Relaxed structures from a DFT study of cyclo[CCHCH2CHCHCHCHCH] adsorbed on Cu(111)

They can include metastable forms and reference structures, such as a clean host or a free molecule. Learned potentials proposed many of the starting structures, and made any amorphous part.

A slab (C8Cu64H8), relaxed in rev-vdW-DF2 with the first 32 atoms held:
80
Lattice="10.2041 0 0 -5.102 8.837 0 0 0 22.5" pbc="T T F"
Cu 1.276 0.736 6
Cu 3.826 0.736 6
Cu 6.378 0.736 6
Cu 8.929 0.736 6
Cu 0 2.946 6
Cu 2.551 2.946 6
Cu 5.102 2.946 6
Cu 7.653 2.946 6
Cu -1.276 5.155 6
Cu 1.275 5.155 6
Cu 3.826 5.155 6
Cu 6.378 5.155 6
Cu -2.551 7.364 6
Cu 0 7.364 6
Cu 2.551 7.364 6
Cu 5.102 7.364 6
Cu 0 0 8.083
Cu 2.551 0 8.083
Cu 5.102 0 8.083
Cu 7.653 0 8.083
Cu -1.276 2.209 8.083
Cu 1.275 2.209 8.083
Cu 3.826 2.209 8.083
Cu 6.378 2.209 8.083
Cu -2.551 4.418 8.083
Cu 0 4.418 8.083
Cu 2.551 4.418 8.083
Cu 5.102 4.418 8.083
Cu -3.827 6.628 8.083
Cu -1.276 6.628 8.083
Cu 1.276 6.628 8.083
Cu 3.826 6.628 8.083
Cu -0.049 1.495 10.13
Cu 2.533 1.478 10.141
Cu 1.234 3.686 10.118
Cu 3.799 3.694 10.132
Cu 6.36 3.699 10.134
Cu -0.039 5.906 10.141
Cu 2.528 5.918 10.123
Cu 5.079 5.912 10.135
Cu 3.799 8.13 10.129
Cu 5.078 1.471 10.198
Cu 7.591 1.478 10.176
Cu -1.315 3.731 10.175
Cu -2.56 5.921 10.188
Cu -3.837 8.109 10.159
Cu -1.305 8.123 10.215
Cu 1.231 8.13 10.177
Cu 1.297 5.129 12.118
Cu 1.188 0.784 12.162
Cu 8.885 0.764 12.213
Cu -0.047 2.96 12.203
Cu 2.505 2.994 12.165
Cu 5.083 3.015 12.165
Cu 7.613 2.969 12.189
Cu 3.806 5.178 12.198
Cu 6.32 5.17 12.183
Cu 0.026 7.347 12.197
Cu 2.56 7.386 12.172
Cu 5.041 7.382 12.189
Cu 3.752 0.833 12.255
Cu -2.652 7.4 12.28
Cu 6.353 0.726 12.412
Cu -1.299 5.137 12.377
C -0.897 6.397 13.883
H 1.173 5.918 14.128
C 0.398 6.685 14.289
C 3.507 0.847 14.415
C 4.909 1.158 14.427
H 5.101 2.241 14.424
C -2.087 7.104 14.36
C 6.041 0.356 14.623
H 2.894 1.734 14.614
C -2.339 8.464 14.591
H -2.89 6.436 14.697
H 6.955 0.904 14.874
H -3.362 8.655 14.939
C 0.838 7.797 15.215
H 1.822 7.529 15.628
H 0.128 7.846 16.064

A slab (C8Cu64H8), relaxed in rev-vdW-DF2 with the first 32 atoms held:
80
Lattice="10.2041 0 0 -5.102 8.837 0 0 0 22.5" pbc="T T F"
Cu 1.276 0.736 6
Cu 3.826 0.736 6
Cu 6.378 0.736 6
Cu 8.929 0.736 6
Cu 0 2.946 6
Cu 2.551 2.946 6
Cu 5.102 2.946 6
Cu 7.653 2.946 6
Cu -1.276 5.155 6
Cu 1.275 5.155 6
Cu 3.826 5.155 6
Cu 6.378 5.155 6
Cu -2.551 7.364 6
Cu 0 7.364 6
Cu 2.551 7.364 6
Cu 5.102 7.364 6
Cu 0 0 8.083
Cu 2.551 0 8.083
Cu 5.102 0 8.083
Cu 7.653 0 8.083
Cu -1.276 2.209 8.083
Cu 1.275 2.209 8.083
Cu 3.826 2.209 8.083
Cu 6.378 2.209 8.083
Cu -2.551 4.418 8.083
Cu 0 4.418 8.083
Cu 2.551 4.418 8.083
Cu 5.102 4.418 8.083
Cu -3.827 6.628 8.083
Cu -1.276 6.628 8.083
Cu 1.276 6.628 8.083
Cu 3.826 6.628 8.083
Cu -0.027 1.491 10.143
Cu 7.626 1.483 10.136
Cu -1.3 3.701 10.131
Cu -2.599 5.907 10.14
Cu -0.039 5.92 10.115
Cu 2.53 5.913 10.12
Cu -1.317 8.129 10.12
Cu 1.244 8.123 10.124
Cu 2.518 1.517 10.176
Cu 5.069 1.508 10.156
Cu 1.275 3.692 10.168
Cu 3.803 3.697 10.176
Cu 6.336 3.711 10.177
Cu 5.073 5.909 10.241
Cu -3.886 8.104 10.17
Cu 3.824 8.1 10.184
Cu 1.164 5.216 12.131
Cu 3.785 0.729 12.183
Cu 6.345 0.744 12.189
Cu 1.223 0.76 12.186
Cu 8.898 0.759 12.214
Cu 5.099 2.926 12.249
Cu 7.667 2.931 12.174
Cu -0.032 2.958 12.207
Cu -1.289 5.177 12.168
Cu 3.702 5.203 12.194
Cu -2.575 7.414 12.153
Cu -0.055 7.407 12.187
Cu 2.48 7.422 12.173
Cu 6.431 5.167 12.265
Cu 2.491 2.926 12.398
Cu 5.017 7.375 12.42
C 3.392 3.931 13.883
H 1.829 5.362 14.129
C 4.658 3.358 14.336
C 2.91 5.181 14.261
C 6.511 5.23 14.429
C 5.978 6.572 14.461
H -3.436 7.337 14.467
C 5.923 3.932 14.579
H -2.619 5.221 14.649
H 4.578 2.313 14.661
C 4.686 7.046 14.668
H 6.663 3.186 14.897
H 4.604 8.112 14.896
C 3.564 6.175 15.199
H 2.777 6.837 15.589
H 3.97 5.609 16.062
